Relaxed structures: F-43m InSb(110) on Fm-3m SrTe(100)

3 cells of InSb(110) on 4 of SrTe(100), with [001] along [001]; the film is strained by +2.3% and −3.5% in the plane and +0.0% along its normal. The learned potential PET-MAD placed the film on the substrate, for up to three pairs of terminations. DFT then relaxed up to 6 Å on each side of the interface, with the rest of the substrate held and the rest of the film rigid, and the same atoms of each slab alone.

The interface (30 In, 30 Sb, 24 Sr and 24 Te atoms), relaxed in r2SCAN+rVV10:
108
Lattice="4.723 4.723 0 -9.446 9.446 0 0 0 56" pbc="T T F"
Te 0.004 0.004 7.439
Te -4.719 4.727 7.439
Te 0.004 4.727 7.439
Te -4.719 9.45 7.439
Sr -2.355 2.364 7.566
Sr -7.078 7.087 7.566
Sr -2.355 7.087 7.566
Sr -7.078 11.81 7.566
Te -2.358 2.366 10.824
Te 2.365 2.366 10.824
Sr -4.716 4.728 10.781
Sr 0.007 4.728 10.781
Te -7.081 7.089 10.824
Te -2.358 7.089 10.824
Sr -9.439 9.45 10.781
Sr -4.716 9.45 10.781
Te 0 0 14.131
Sr -2.361 2.361 14.131
Sr 2.361 2.361 14.131
Te -4.723 4.723 14.131
Te 0 4.723 14.131
Sr -7.085 7.085 14.131
Sr -2.361 7.085 14.131
Te -4.723 9.446 14.131
Sr 0 0 17.471
Te -2.362 2.362 17.471
Te 2.361 2.361 17.471
Sr -4.723 4.723 17.471
Sr 0 4.723 17.471
Te -7.085 7.085 17.471
Te -2.361 7.085 17.471
Sr -4.723 9.446 17.471
Sr 2.37 2.373 20.825
Te -4.703 4.747 20.766
Te -0.014 4.699 20.805
Sr -2.342 7.104 20.777
Sr 2.337 7.074 20.823
Te -4.751 9.431 20.817
Te -9.432 9.455 20.817
Sr -2.375 11.779 20.831
Sr -4.664 4.777 24.045
Te -2.278 7.17 24.026
Sr 0.036 0.044 24.091
Sr -0.043 4.683 24.123
Sr -4.775 9.401 24.139
Te 2.407 2.417 24.151
Te 2.268 7.048 24.214
Te -2.405 11.703 24.258
Sb -0.392 2.891 27.294
Sb -3.662 5.9 27.279
Sb -6.676 9.171 27.285
In -6.323 6.475 27.893
In -3.071 3.262 27.961
In 0.177 0.295 28.103
In -2.658 6.919 29.737
Sb 3.368 3.481 29.849
In 0.566 3.795 29.796
Sb -2.997 9.722 29.836
In -5.773 10.122 29.791
Sb 0.146 6.568 29.851
Sb -0.584 2.685 32.135
In 4.505 4.624 32.134
Sb -3.733 5.834 32.135
In 1.356 7.773 32.134
Sb -6.881 8.983 32.135
In -1.792 10.922 32.134
Sb 3.352 3.472 34.443
In 0.569 3.837 34.443
Sb 0.203 6.621 34.443
In -2.58 6.986 34.443
Sb -2.945 9.77 34.443
In -5.728 10.134 34.443
Sb -0.584 2.685 36.751
In 4.505 4.624 36.751
Sb -3.733 5.834 36.751
In 1.356 7.773 36.751
Sb -6.881 8.983 36.751
In -1.792 10.922 36.751
Sb 3.352 3.472 39.06
In 0.569 3.837 39.059
Sb 0.203 6.621 39.06
In -2.58 6.986 39.059
Sb -2.945 9.77 39.06
In -5.728 10.134 39.059
Sb -0.584 2.685 41.368
In 4.505 4.624 41.367
Sb -3.733 5.834 41.368
In 1.356 7.773 41.367
Sb -6.881 8.983 41.368
In -1.792 10.922 41.367
Sb 3.352 3.472 43.676
In 0.569 3.837 43.676
Sb 0.203 6.621 43.676
In -2.58 6.986 43.676
Sb -2.945 9.77 43.676
In -5.728 10.134 43.676
Sb -0.607 2.641 45.95
In 4.475 4.575 46.046
Sb -3.756 5.79 45.95
In 1.326 7.723 46.046
Sb -6.905 8.938 45.95
In -1.823 10.872 46.046
In 0.918 4.168 47.706
In -2.23 7.316 47.706
In -5.379 10.465 47.706
Sb 3.505 3.604 48.546
Sb 0.356 6.753 48.546
Sb -2.793 9.901 48.546

The strained slab of F-43m InSb(110) alone (30 In and 30 Sb atoms), relaxed in r2SCAN+rVV10:
60
Lattice="4.723 4.723 0 -9.446 9.446 0 0 0 34.56" pbc="T T F"
Sb -0.44 2.835 6.624
Sb -3.59 5.983 6.625
Sb -6.737 9.133 6.623
In 0.122 0.248 7.479
In -3.027 3.396 7.479
In -6.177 6.546 7.479
In 0.518 3.796 9.123
In -2.631 6.945 9.123
In -5.779 10.094 9.123
Sb 3.311 3.441 9.24
Sb 0.162 6.59 9.24
Sb -2.987 9.738 9.24
Sb -0.592 2.702 11.509
In 4.497 4.641 11.508
Sb -3.741 5.851 11.509
In 1.348 7.79 11.508
Sb -6.89 8.999 11.509
In -1.801 10.938 11.508
Sb 3.344 3.489 13.817
In 0.561 3.854 13.816
Sb 0.195 6.638 13.817
In -2.588 7.002 13.816
Sb -2.954 9.786 13.817
In -5.737 10.151 13.816
Sb -0.592 2.702 16.125
In 4.497 4.641 16.125
Sb -3.741 5.851 16.125
In 1.348 7.79 16.125
Sb -6.89 8.999 16.125
In -1.801 10.938 16.125
Sb 3.344 3.489 18.434
In 0.561 3.854 18.433
Sb 0.195 6.638 18.434
In -2.588 7.002 18.433
Sb -2.954 9.786 18.434
In -5.737 10.151 18.433
Sb -0.592 2.702 20.742
In 4.497 4.641 20.741
Sb -3.741 5.851 20.742
In 1.348 7.79 20.741
Sb -6.89 8.999 20.742
In -1.801 10.938 20.741
In 0.561 3.854 23.05
In -2.588 7.002 23.05
In -5.737 10.151 23.05
Sb 3.344 3.489 23.05
Sb 0.195 6.638 23.05
Sb -2.954 9.786 23.05
Sb -0.616 2.658 25.324
Sb -3.764 5.806 25.324
Sb -6.913 8.955 25.324
In 4.466 4.591 25.42
In 1.318 7.74 25.42
In -1.831 10.888 25.42
In 0.91 4.184 27.08
In -2.239 7.333 27.08
In -5.387 10.482 27.08
Sb 3.496 3.621 27.92
Sb 0.348 6.769 27.92
Sb -2.801 9.918 27.92
